Relaxed point defects in InGaSnO5 (Pnma)

Each is one defect in a periodic cell, named by the atoms that it adds and removes. Nearby atoms may have rearranged, and its site needn't be the most stable one. Unless it was free, the lattice is the bulk crystal's, which may come from another functional.

One O vacancy (Ga12In12O59Sn12, charge +2), loosely relaxed in r2SCAN:
95
Lattice="-10.297 0 0 0 0 -10.434 0 -11.6277 0" pbc="T T T"
O -2.624 -4.848 -10.413
O -2.916 -8.874 -10.265
O -2.917 -0.82 -10.265
O -0.875 -10.661 -9.997
O -0.97 -6.853 -9.921
O -0.97 -2.841 -9.921
Sn -7.603 -8.73 -9.765
Sn -7.615 -4.847 -9.789
Sn -7.602 -0.965 -9.766
O -4.285 -6.679 -9.737
O -4.285 -3.017 -9.737
In -0.552 -8.749 -9.171
Ga -4.332 -4.848 -9.164
In -0.641 -4.847 -9.206
In -0.551 -0.945 -9.17
Ga -4.399 -8.411 -9.12
Ga -4.397 -1.287 -9.118
O -6.079 -8.876 -8.47
O -6.119 -4.846 -8.483
O -6.075 -0.814 -8.473
O -8.963 -4.845 -8.296
O -8.91 -8.726 -8.239
O -8.909 -0.964 -8.238
O -3.795 -8.635 -7.355
O -3.783 -4.849 -7.356
O -3.794 -1.074 -7.352
O -0.993 -8.777 -7.197
O -0.991 -4.851 -7.19
O -0.992 -0.92 -7.197
Ga -9.522 -4.848 -6.461
In -5.755 -4.847 -6.456
Ga -9.554 -8.712 -6.402
In -5.754 -8.732 -6.425
Ga -9.553 -0.982 -6.402
In -5.754 -0.962 -6.426
O -9.511 -10.661 -5.874
Sn -2.445 -8.717 -5.853
O -9.478 -6.774 -5.911
O -9.478 -2.922 -5.911
Sn -2.444 -0.979 -5.851
Sn -2.451 -4.848 -5.843
O -6.014 -10.662 -5.711
O -6.026 -6.79 -5.734
O -6.027 -2.904 -5.735
O -7.828 -8.723 -5.323
O -7.812 -4.847 -5.325
O -7.829 -0.971 -5.321
O -2.438 -10.662 -5.146
O -2.459 -6.791 -5.118
O -2.457 -2.904 -5.116
O -4.233 -8.743 -4.687
O -4.259 -4.847 -4.691
O -4.233 -0.952 -4.687
Sn -7.812 -10.66 -4.604
O -0.764 -8.713 -4.57
Sn -7.836 -6.782 -4.584
Sn -7.836 -2.913 -4.584
O -0.762 -0.982 -4.57
O -0.847 -4.848 -4.492
Ga -0.666 -10.661 -4.112
In -4.532 -6.793 -3.977
Ga -0.741 -6.785 -4.018
In -4.532 -2.901 -3.977
Ga -0.741 -2.911 -4.018
In -4.498 -10.661 -3.927
O -9.254 -10.655 -3.263
O -9.299 -6.74 -3.247
O -9.298 -2.953 -3.247
O -6.477 -10.659 -3.095
O -6.502 -6.86 -3.08
O -6.502 -2.835 -3.08
O -1.301 -10.663 -2.263
O -1.353 -6.906 -2.177
O -1.353 -2.796 -2.178
O -4.19 -6.844 -1.947
O -4.19 -2.853 -1.947
O -4.211 -10.662 -1.841
In -9.638 -10.661 -1.279
Ga -6.039 -10.661 -1.289
Ga -5.97 -6.771 -1.267
Ga -5.971 -2.923 -1.267
In -9.701 -6.795 -1.249
In -9.7 -2.9 -1.249
Sn -2.568 -10.661 -0.774
O -6.053 -4.847 -0.77
Sn -2.681 -6.799 -0.686
Sn -2.681 -2.897 -0.686
O -5.954 -8.758 -0.642
O -5.958 -0.938 -0.646
O -9.407 -8.722 -0.49
O -9.461 -4.848 -0.49
O -9.407 -0.973 -0.49
O -7.652 -10.661 -0.101
O -7.601 -6.799 -0.077
O -7.602 -2.896 -0.076

One Ga vacancy (Ga11In12O60Sn12, charge -3), loosely relaxed in r2SCAN:
95
Lattice="-10.297 0 0 0 0 -10.434 0 -11.6277 0" pbc="T T T"
O -7.83 -10.658 -10.363
O -2.67 -8.689 -10.378
O -2.557 -4.845 -10.373
O -2.675 -1 -10.383
O -0.891 -10.658 -9.899
O -0.854 -6.792 -9.921
O -0.855 -2.896 -9.922
Sn -7.552 -8.747 -9.845
Sn -7.646 -4.845 -9.763
Sn -7.551 -0.942 -9.846
O -4.119 -10.658 -9.561
O -4.185 -6.693 -9.642
O -4.184 -2.997 -9.641
Ga -4.474 -8.739 -9.332
Ga -4.474 -0.95 -9.332
In -0.591 -8.735 -9.231
Ga -4.329 -4.845 -9.157
In -0.613 -4.844 -9.193
In -0.589 -0.953 -9.234
O -6.143 -4.845 -8.458
O -6.17 -8.789 -8.414
O -6.169 -0.9 -8.415
O -8.935 -8.567 -8.347
O -8.934 -1.122 -8.348
O -8.961 -4.844 -8.243
O -3.779 -8.624 -7.407
O -3.779 -1.064 -7.405
O -3.815 -4.844 -7.323
O -0.964 -8.673 -7.194
O -1.023 -4.849 -7.18
O -0.965 -1.022 -7.198
Ga -9.482 -8.694 -6.544
In -5.691 -8.734 -6.456
Ga -9.484 -0.998 -6.544
In -5.691 -0.957 -6.456
Ga -9.563 -4.847 -6.42
In -5.767 -4.846 -6.438
O -9.37 -10.66 -6.148
Sn -2.47 -8.731 -5.89
O -9.49 -6.749 -5.909
O -9.492 -2.945 -5.909
Sn -2.468 -0.961 -5.891
O -6.066 -10.659 -5.781
Sn -2.485 -4.846 -5.833
O -6.031 -6.791 -5.712
O -6.029 -2.899 -5.712
O -7.869 -8.684 -5.371
O -7.871 -1.01 -5.376
O -7.808 -4.845 -5.287
O -2.387 -10.66 -5.227
O -2.505 -6.78 -5.13
O -2.503 -2.912 -5.13
Sn -7.916 -10.662 -4.683
O -4.273 -8.772 -4.69
O -4.29 -4.847 -4.672
O -4.269 -0.922 -4.688
Sn -7.835 -6.793 -4.575
Sn -7.835 -2.898 -4.576
O -0.912 -8.695 -4.481
O -0.852 -4.846 -4.511
O -0.902 -0.996 -4.488
In -4.533 -6.82 -3.959
Ga -0.782 -6.803 -4
In -4.534 -2.875 -3.959
Ga -0.78 -2.889 -4.002
Ga -0.929 -10.661 -3.917
In -4.829 -10.663 -3.78
O -9.431 -10.64 -3.398
O -9.311 -6.741 -3.261
O -9.31 -2.944 -3.261
O -6.759 -10.696 -3.125
O -6.504 -6.82 -3.044
O -6.504 -2.882 -3.045
O -1.348 -6.776 -2.17
O -1.349 -2.924 -2.171
O -1.264 -10.688 -2.073
O -3.987 -10.621 -2.033
O -4.139 -6.622 -1.961
O -4.14 -3.066 -1.961
In -9.554 -10.66 -1.329
In -9.687 -6.78 -1.24
Ga -5.902 -6.726 -1.207
Ga -5.903 -2.964 -1.208
In -9.688 -2.909 -1.242
O -6.034 -4.845 -0.697
Sn -2.704 -10.659 -0.635
O -9.39 -8.714 -0.584
Sn -2.664 -6.773 -0.634
Sn -2.664 -2.917 -0.636
O -9.386 -0.977 -0.583
O -5.789 -8.457 -0.475
O -9.453 -4.844 -0.507
O -5.786 -1.231 -0.476
O -7.703 -6.755 -0.085
O -7.702 -2.935 -0.084

One Ga vacancy (Ga11In12O60Sn12, charge -2, atomic moments summing to 0.9 μB), loosely relaxed in r2SCAN:
95
Lattice="-10.297 0 0 0 0 -10.434 0 -11.6277 0" pbc="T T T"
O -7.846 -10.664 -10.376
O -2.576 -4.853 -10.368
O -2.64 -8.677 -10.307
O -0.878 -10.656 -9.933
O -0.849 -6.782 -9.928
O -0.871 -2.895 -9.929
Sn -7.559 -8.765 -9.846
Sn -7.634 -4.844 -9.765
Sn -7.561 -0.942 -9.842
O -4.24 -6.692 -9.69
O -4.169 -10.661 -9.606
O -4.156 -2.982 -9.633
Ga -4.442 -8.707 -9.306
Ga -4.485 -0.991 -9.335
In -0.574 -8.718 -9.213
Ga -4.323 -4.834 -9.159
In -0.61 -4.841 -9.192
In -0.577 -0.96 -9.23
O -6.132 -4.788 -8.464
O -6.157 -8.719 -8.445
O -6.172 -0.901 -8.418
O -8.923 -8.612 -8.32
O -8.936 -1.095 -8.33
O -8.955 -4.856 -8.249
O -3.79 -8.64 -7.418
O -3.796 -1.043 -7.392
O -3.807 -4.883 -7.332
O -0.967 -8.736 -7.192
O -1.016 -4.885 -7.18
O -0.974 -1.018 -7.205
Ga -9.491 -8.717 -6.505
In -5.719 -8.743 -6.465
Ga -9.496 -1.008 -6.519
Ga -9.556 -4.866 -6.426
In -5.763 -4.858 -6.444
In -5.709 -0.957 -6.45
O -9.403 -10.676 -6.059
Sn -2.477 -8.743 -5.896
O -9.485 -6.775 -5.903
O -9.493 -2.954 -5.915
Sn -2.471 -0.969 -5.89
O -6.076 -10.663 -5.769
Sn -2.481 -4.863 -5.837
O -6.038 -6.805 -5.718
O -6.014 -2.901 -5.711
O -7.87 -1.016 -5.361
O -7.864 -8.712 -5.327
O -7.807 -4.856 -5.3
O -2.41 -10.669 -5.216
O -2.497 -6.803 -5.129
O -2.507 -2.917 -5.137
O -4.285 -8.784 -4.718
O -4.286 -4.867 -4.683
Sn -7.906 -10.685 -4.628
Sn -7.828 -6.801 -4.567
Sn -7.836 -2.914 -4.581
O -4.25 -0.912 -4.63
O -0.892 -8.717 -4.501
O -0.856 -4.859 -4.511
O -0.881 -1.002 -4.505
Ga -0.891 -10.672 -3.972
In -4.528 -6.837 -3.959
Ga -0.774 -6.816 -4.005
In -4.538 -2.9 -3.968
Ga -0.777 -2.91 -4.007
In -4.797 -10.66 -3.798
O -9.43 -10.624 -3.326
O -9.307 -6.731 -3.26
O -9.31 -2.938 -3.266
O -6.701 -10.802 -3.094
O -6.509 -2.912 -3.056
O -6.494 -6.84 -3.04
O -1.344 -6.84 -2.172
O -1.345 -2.957 -2.177
O -1.413 -10.747 -2.142
O -3.886 -9.974 -2.082
O -4.133 -6.588 -1.967
O -4.151 -2.998 -1.963
In -9.628 -10.665 -1.282
In -9.682 -2.92 -1.25
In -9.685 -6.782 -1.247
Ga -5.884 -6.714 -1.203
Ga -5.926 -2.951 -1.225
O -6.036 -4.826 -0.704
Sn -2.663 -2.924 -0.651
Sn -2.711 -10.631 -0.576
O -9.403 -8.712 -0.572
Sn -2.662 -6.777 -0.646
O -9.418 -0.981 -0.578
O -5.758 -8.511 -0.522
O -9.428 -4.856 -0.505
O -5.791 -1.216 -0.487
O -7.645 -6.779 -0.084
O -7.71 -2.921 -0.087
O -2.704 -0.979 -0.006

One Sn vacancy (Ga12In12O60Sn11, charge -4), loosely relaxed in r2SCAN:
95
Lattice="-10.297 0 0 0 0 -10.434 0 -11.6277 0" pbc="T T T"
O -2.754 -8.729 -10.427
O -2.523 -4.843 -10.41
O -2.754 -0.959 -10.427
O -7.371 -10.658 -10.228
O -0.827 -6.853 -9.958
O -0.827 -2.834 -9.959
O -4.431 -10.658 -9.788
Sn -7.654 -4.844 -9.8
O -1.126 -10.658 -9.705
Sn -7.603 -8.699 -9.729
O -4.161 -6.693 -9.659
O -4.162 -2.994 -9.659
Sn -7.603 -0.989 -9.729
In -0.585 -8.781 -9.167
Ga -4.403 -8.67 -9.224
Ga -4.329 -4.844 -9.156
In -0.615 -4.844 -9.224
Ga -4.404 -1.018 -9.223
In -0.586 -0.907 -9.166
O -6.147 -4.846 -8.495
O -6.14 -8.52 -8.418
O -6.14 -1.168 -8.418
O -8.974 -8.692 -8.266
O -8.969 -4.841 -8.262
O -8.974 -0.992 -8.265
O -3.837 -8.798 -7.385
O -3.837 -0.895 -7.384
O -3.835 -4.842 -7.339
O -1.033 -8.423 -7.197
O -1.073 -4.845 -7.217
O -1.033 -1.267 -7.197
Ga -9.607 -8.86 -6.362
In -5.862 -8.773 -6.405
Ga -9.602 -4.845 -6.441
In -5.778 -4.845 -6.442
In -5.863 -0.917 -6.404
Ga -9.607 -0.828 -6.361
O -10.032 -10.658 -6.185
Sn -2.5 -8.762 -5.868
Sn -2.5 -0.928 -5.868
O -9.651 -6.591 -5.755
Sn -2.515 -4.845 -5.829
O -9.65 -3.099 -5.755
O -5.95 -10.658 -5.721
O -5.96 -6.789 -5.709
O -5.961 -2.9 -5.709
O -7.915 -8.572 -5.558
O -7.916 -1.116 -5.556
O -7.722 -4.845 -5.318
O -2.338 -10.659 -5.175
O -2.563 -6.8 -5.167
O -2.562 -2.889 -5.166
O -4.295 -4.845 -4.651
O -4.275 -8.803 -4.618
O -0.803 -8.636 -4.584
Sn -7.852 -6.812 -4.62
Sn -7.853 -2.878 -4.62
O -0.801 -1.053 -4.585
O -4.274 -0.887 -4.618
O -1.04 -4.845 -4.386
Ga -0.627 -10.658 -4.132
Ga -0.705 -6.768 -4.081
Ga -0.705 -2.922 -4.081
In -4.519 -6.829 -3.988
In -4.52 -2.861 -3.988
In -5.105 -10.659 -3.827
O -9.163 -10.655 -3.715
O -9.265 -6.705 -3.217
O -9.266 -2.989 -3.217
O -6.508 -6.885 -3.075
O -6.509 -2.806 -3.074
O -6.698 -10.659 -2.428
O -1.088 -10.659 -2.182
O -1.34 -6.88 -2.2
O -1.34 -2.808 -2.2
O -4.076 -10.657 -2.012
O -4.173 -6.654 -1.954
O -4.173 -3.03 -1.954
In -8.877 -10.658 -1.781
Ga -5.953 -6.763 -1.267
Ga -5.953 -2.924 -1.267
In -9.688 -6.872 -1.239
In -9.688 -2.817 -1.239
Ga -5.658 -10.658 -0.889
Sn -2.504 -10.658 -0.797
O -6.086 -4.844 -0.761
Sn -2.653 -6.794 -0.681
Sn -2.653 -2.893 -0.681
O -9.265 -8.874 -0.59
O -9.264 -0.814 -0.592
O -5.845 -8.567 -0.538
O -9.462 -4.844 -0.524
O -5.845 -1.121 -0.537
O -7.682 -6.774 -0.088
O -7.682 -2.914 -0.087

One Sn vacancy (Ga12In12O60Sn11, charge -3, atomic moments summing to 0.9 μB), loosely relaxed in r2SCAN:
95
Lattice="-10.297 0 0 0 0 -10.434 0 -11.6277 0" pbc="T T T"
O -2.754 -8.73 -10.426
O -2.515 -4.852 -10.396
O -2.754 -0.977 -10.418
O -7.362 -10.675 -10.224
O -0.819 -6.87 -9.958
O -0.817 -2.841 -9.954
O -4.42 -10.668 -9.795
Sn -7.653 -4.861 -9.797
O -1.129 -10.668 -9.72
Sn -7.601 -8.716 -9.742
O -4.174 -6.696 -9.671
O -4.179 -3.009 -9.675
Sn -7.602 -1.004 -9.729
In -0.58 -8.795 -9.195
Ga -4.411 -8.664 -9.23
Ga -4.336 -4.852 -9.157
In -0.606 -4.858 -9.23
Ga -4.413 -1.045 -9.224
In -0.583 -0.914 -9.191
O -6.149 -4.85 -8.49
O -6.144 -8.536 -8.424
O -6.146 -1.173 -8.411
O -8.977 -8.713 -8.274
O -8.967 -4.872 -8.261
O -8.981 -1.018 -8.264
O -3.834 -8.762 -7.389
O -3.839 -0.924 -7.383
O -3.831 -4.81 -7.345
O -1.011 -8.591 -7.188
O -1.059 -4.831 -7.222
O -1.019 -1.089 -7.186
In -5.855 -8.752 -6.41
Ga -9.575 -8.718 -6.364
Ga -9.596 -4.839 -6.443
In -5.775 -4.829 -6.447
In -5.866 -0.91 -6.403
Ga -9.587 -0.972 -6.349
O -9.82 -10.652 -6.029
Sn -2.52 -8.738 -5.862
Sn -2.518 -0.924 -5.86
O -9.648 -6.644 -5.805
Sn -2.509 -4.825 -5.842
O -9.631 -3.032 -5.815
O -5.935 -10.645 -5.729
O -5.959 -6.762 -5.703
O -5.975 -2.899 -5.7
O -7.886 -8.56 -5.545
O -7.9 -1.091 -5.502
O -7.778 -4.839 -5.327
O -2.338 -10.648 -5.193
O -2.567 -6.773 -5.19
O -2.54 -2.879 -5.163
O -4.282 -4.825 -4.654
O -4.276 -8.786 -4.614
O -0.868 -8.62 -4.551
Sn -7.84 -6.8 -4.61
Sn -7.84 -2.878 -4.606
O -0.817 -1.028 -4.563
O -4.278 -0.884 -4.611
O -0.983 -4.832 -4.436
Ga -0.726 -6.757 -4.07
Ga -0.732 -2.899 -4.057
Ga -0.771 -10.639 -4.031
In -4.518 -6.806 -3.986
In -4.527 -2.856 -3.976
In -5.111 -10.646 -3.835
O -9.263 -10.512 -3.793
O -9.277 -6.689 -3.239
O -9.281 -2.942 -3.237
O -6.507 -6.89 -3.068
O -6.512 -2.832 -3.057
O -6.731 -10.696 -2.441
O -1.336 -6.862 -2.196
O -1.335 -2.826 -2.191
O -1.117 -10.691 -2.148
O -4.099 -10.664 -2.021
O -4.169 -6.661 -1.955
O -4.168 -3.041 -1.952
In -8.831 -10.688 -1.841
In -9.677 -6.886 -1.252
Ga -5.945 -6.776 -1.262
Ga -5.942 -2.946 -1.249
In -9.675 -2.837 -1.241
Ga -5.674 -10.68 -0.887
Sn -2.551 -10.668 -0.764
O -6.082 -4.858 -0.75
Sn -2.653 -6.794 -0.68
Sn -2.653 -2.909 -0.676
O -9.246 -8.907 -0.637
O -9.243 -0.812 -0.631
O -5.844 -8.589 -0.549
O -9.457 -4.859 -0.531
O -5.841 -1.13 -0.534
O -7.683 -6.791 -0.092
O -7.685 -2.926 -0.081

One In vacancy (Ga12In11O60Sn12, charge -3), loosely relaxed in r2SCAN:
95
Lattice="-10.297 0 0 0 0 -10.434 0 -11.6277 0" pbc="T T T"
O -2.776 -8.698 -10.421
O -2.648 -4.846 -10.377
O -2.774 -0.993 -10.421
O -7.339 -10.66 -10.304
O -0.919 -6.808 -9.911
O -0.918 -2.885 -9.911
Sn -7.637 -8.735 -9.81
Sn -7.622 -4.846 -9.813
Sn -7.637 -0.956 -9.809
O -4.337 -10.66 -9.69
O -1.207 -10.659 -9.676
O -4.313 -6.738 -9.748
O -4.314 -2.954 -9.748
In -0.504 -8.793 -9.257
In -0.505 -0.898 -9.256
Ga -4.402 -8.728 -9.247
Ga -4.391 -4.846 -9.236
In -0.61 -4.846 -9.228
Ga -4.402 -0.964 -9.247
O -6.141 -8.573 -8.479
O -6.15 -4.846 -8.471
O -6.141 -1.118 -8.478
O -8.947 -4.843 -8.286
O -8.894 -8.76 -8.215
O -8.894 -0.925 -8.215
O -3.804 -8.733 -7.389
O -3.796 -4.85 -7.395
O -3.803 -0.965 -7.389
O -0.974 -8.609 -7.229
O -0.984 -4.845 -7.201
O -0.974 -1.083 -7.227
In -5.762 -8.756 -6.475
Ga -9.515 -4.845 -6.456
In -5.753 -4.846 -6.467
In -5.761 -0.936 -6.474
Ga -9.544 -8.738 -6.424
Ga -9.542 -0.951 -6.424
O -9.446 -10.659 -5.958
Sn -2.431 -8.742 -5.9
O -9.44 -6.749 -5.921
Sn -2.462 -4.846 -5.881
O -9.44 -2.94 -5.92
Sn -2.431 -0.948 -5.898
O -6.057 -10.659 -5.712
O -6.016 -6.799 -5.732
O -6.016 -2.892 -5.732
O -7.84 -8.712 -5.282
O -7.779 -4.844 -5.311
O -7.839 -0.978 -5.282
O -2.427 -10.658 -5.199
O -2.481 -6.786 -5.155
O -2.481 -2.905 -5.155
O -4.232 -8.739 -4.704
O -4.266 -4.845 -4.723
O -4.233 -0.951 -4.704
O -0.785 -8.684 -4.564
Sn -7.826 -6.786 -4.569
Sn -7.826 -2.902 -4.569
O -0.789 -1.005 -4.56
Sn -7.892 -10.658 -4.493
O -0.861 -4.845 -4.523
In -4.533 -6.799 -3.994
Ga -0.758 -6.786 -4.005
In -4.533 -2.89 -3.993
Ga -0.759 -2.905 -4.005
In -4.468 -10.658 -3.9
Ga -0.701 -10.657 -3.819
O -9.306 -10.662 -3.171
O -9.301 -6.693 -3.248
O -9.302 -3.002 -3.248
O -6.472 -10.646 -3.064
O -6.488 -6.778 -3.061
O -6.489 -2.9 -3.061
O -1.761 -10.638 -2.364
O -1.346 -6.789 -2.179
O -1.346 -2.899 -2.179
O -4.146 -6.703 -1.991
O -4.146 -2.994 -1.99
O -4.268 -10.677 -1.877
Ga -5.982 -10.66 -1.198
In -9.683 -6.849 -1.227
Ga -5.898 -6.773 -1.213
Ga -5.899 -2.918 -1.212
In -9.683 -2.844 -1.227
Sn -2.693 -10.659 -0.651
O -5.964 -8.658 -0.705
Sn -2.677 -6.788 -0.657
O -5.971 -4.845 -0.712
Sn -2.678 -2.904 -0.657
O -5.967 -1.034 -0.704
O -9.442 -4.846 -0.53
O -9.386 -8.717 -0.439
O -9.386 -0.976 -0.438
O -7.597 -6.755 -0.094
O -7.598 -2.937 -0.093

One In vacancy (Ga12In11O60Sn12, charge -2, atomic moments summing to 0.8 μB), loosely relaxed in r2SCAN:
95
Lattice="-10.297 0 0 0 0 -10.434 0 -11.6277 0" pbc="T T T"
O -2.777 -8.7 -10.404
O -2.644 -4.845 -10.381
O -2.776 -0.99 -10.405
O -7.323 -10.659 -10.343
O -0.921 -6.807 -9.91
O -0.92 -2.884 -9.911
O -4.408 -10.659 -9.766
Sn -7.633 -8.749 -9.812
Sn -7.612 -4.845 -9.82
Sn -7.633 -0.94 -9.812
O -1.147 -10.659 -9.716
O -4.307 -6.728 -9.747
O -4.307 -2.962 -9.747
Ga -4.434 -8.682 -9.266
Ga -4.435 -1.008 -9.268
In -0.487 -8.777 -9.243
Ga -4.389 -4.846 -9.229
In -0.614 -4.845 -9.224
In -0.487 -0.913 -9.244
O -6.154 -8.581 -8.474
O -6.151 -4.846 -8.472
O -6.154 -1.111 -8.475
O -8.944 -4.846 -8.301
O -8.886 -8.813 -8.192
O -8.886 -0.869 -8.194
O -3.824 -8.776 -7.407
O -3.802 -4.85 -7.395
O -3.825 -0.918 -7.408
O -0.984 -8.62 -7.233
O -0.978 -4.845 -7.193
O -0.984 -1.07 -7.233
In -5.787 -8.757 -6.477
Ga -9.499 -4.845 -6.476
In -5.765 -4.846 -6.465
In -5.787 -0.936 -6.477
Ga -9.558 -8.722 -6.411
Ga -9.557 -0.969 -6.413
Sn -2.457 -8.724 -5.917
O -9.433 -6.749 -5.929
Sn -2.472 -4.846 -5.886
O -9.432 -2.941 -5.931
Sn -2.458 -0.968 -5.918
O -9.569 -10.66 -5.837
O -6.098 -10.659 -5.68
O -6.035 -6.81 -5.734
O -6.034 -2.882 -5.734
O -7.78 -4.845 -5.306
O -2.395 -10.66 -5.181
O -7.869 -8.739 -5.247
O -2.502 -6.784 -5.16
O -2.504 -2.909 -5.162
O -7.867 -0.952 -5.249
O -4.242 -8.745 -4.724
O -4.288 -4.846 -4.73
O -4.243 -0.946 -4.725
O -0.801 -8.663 -4.583
Sn -7.83 -6.786 -4.564
Sn -7.83 -2.904 -4.565
O -0.806 -1.029 -4.581
O -0.891 -4.845 -4.506
Sn -7.909 -10.659 -4.401
Ga -0.636 -10.661 -4.087
In -4.555 -10.659 -3.965
In -4.541 -6.798 -3.995
Ga -0.772 -6.774 -3.998
In -4.541 -2.893 -3.996
Ga -0.773 -2.918 -3.998
O -9.31 -6.696 -3.253
O -9.31 -2.998 -3.254
O -9.38 -10.669 -3.118
O -6.491 -6.807 -3.056
O -6.491 -2.872 -3.057
O -6.452 -10.651 -2.989
O -1.603 -10.643 -2.34
O -1.342 -6.825 -2.173
O -1.342 -2.86 -2.173
O -4.09 -10.664 -1.972
O -4.14 -6.707 -1.993
O -4.141 -2.987 -1.993
In -9.677 -6.847 -1.235
Ga -5.89 -6.771 -1.212
Ga -5.89 -2.919 -1.213
In -9.676 -2.843 -1.236
Ga -5.845 -10.658 -1.129
O -5.891 -8.662 -0.674
Sn -2.672 -6.781 -0.658
O -5.966 -4.845 -0.717
Sn -2.672 -2.909 -0.658
O -5.891 -1.028 -0.675
Sn -2.697 -10.659 -0.553
O -9.431 -4.845 -0.534
O -9.383 -8.72 -0.434
O -9.383 -0.971 -0.435
O -7.58 -6.769 -0.098
O -7.58 -2.921 -0.097

One interstitial O atom (Ga12In12O61Sn12, charge -2), loosely relaxed in r2SCAN:
97
Lattice="-10.297 0 0 0 0 -10.434 0 -11.6277 0" pbc="T T T"
O -2.678 -8.719 -10.382
O -2.682 -0.989 -10.383
O -0.916 -10.667 -9.902
O -0.872 -6.779 -9.936
O -0.874 -2.924 -9.938
O -4.209 -6.731 -9.757
Sn -7.574 -4.853 -9.832
O -4.22 -2.978 -9.77
O -4.286 -10.667 -9.701
Sn -7.552 -8.977 -9.618
Sn -7.553 -0.732 -9.623
Ga -4.428 -8.682 -9.283
Ga -4.431 -1.027 -9.289
In -0.594 -8.715 -9.204
Ga -4.344 -4.853 -9.244
In -0.57 -4.852 -9.216
In -0.594 -0.99 -9.205
O -7.147 -10.671 -8.547
O -6.1 -8.148 -8.481
O -6.105 -4.852 -8.495
O -6.102 -1.562 -8.483
O -8.906 -4.848 -8.285
O -8.986 -8.51 -8.234
O -8.987 -1.194 -8.234
O -3.82 -8.806 -7.421
O -3.771 -4.84 -7.386
O -3.823 -0.899 -7.426
O -1.019 -8.716 -7.199
O -0.964 -4.864 -7.189
O -1.022 -1.01 -7.2
In -5.809 -8.758 -6.571
In -5.815 -0.938 -6.579
Ga -9.495 -4.852 -6.466
In -5.743 -4.848 -6.489
Ga -9.565 -8.708 -6.439
Ga -9.566 -0.996 -6.441
O -9.494 -10.665 -5.946
Sn -2.499 -8.724 -5.9
O -9.498 -6.756 -5.861
Sn -2.447 -4.85 -5.862
O -9.501 -2.947 -5.86
Sn -2.501 -0.977 -5.902
O -6.024 -10.664 -5.743
O -6.03 -6.795 -5.716
O -6.031 -2.902 -5.717
O -7.849 -8.724 -5.338
O -7.805 -4.85 -5.294
O -7.85 -0.976 -5.34
O -2.464 -10.665 -5.155
O -2.467 -6.789 -5.155
O -2.466 -2.911 -5.156
O -4.257 -8.726 -4.74
O -4.265 -4.85 -4.704
O -4.256 -0.974 -4.74
Sn -7.842 -10.665 -4.615
O -0.828 -8.724 -4.561
Sn -7.814 -6.799 -4.569
Sn -7.813 -2.901 -4.569
O -0.827 -0.975 -4.564
O -0.872 -4.85 -4.471
In -4.527 -10.664 -4.021
Ga -0.778 -10.666 -4.031
In -4.557 -6.804 -3.986
Ga -0.733 -6.799 -4.011
In -4.559 -2.895 -3.989
Ga -0.732 -2.9 -4.013
O -9.323 -10.658 -3.306
O -9.278 -6.803 -3.238
O -9.278 -2.883 -3.239
O -6.469 -10.672 -3.132
O -6.497 -6.897 -3.037
O -6.497 -2.824 -3.035
O -1.368 -10.676 -2.186
O -1.294 -6.872 -2.179
O -1.293 -2.847 -2.18
O -4.137 -10.662 -2.004
O -4.157 -6.849 -1.979
O -4.155 -2.857 -1.983
In -9.705 -10.667 -1.286
Ga -5.9 -10.666 -1.295
In -9.599 -6.845 -1.205
Ga -5.915 -6.849 -1.18
In -9.599 -2.862 -1.207
Ga -5.91 -2.861 -1.176
Sn -2.638 -6.792 -0.69
O -5.945 -4.856 -0.729
Sn -2.638 -2.915 -0.694
O -7.674 -10.665 -0.581
Sn -2.694 -10.667 -0.631
O -5.836 -8.778 -0.556
O -5.838 -0.926 -0.561
O -9.39 -4.853 -0.531
O -9.432 -8.767 -0.432
O -9.429 -0.94 -0.433
O -7.592 -6.838 -0.123
O -7.59 -2.869 -0.124
O -2.598 -4.852 -0.014
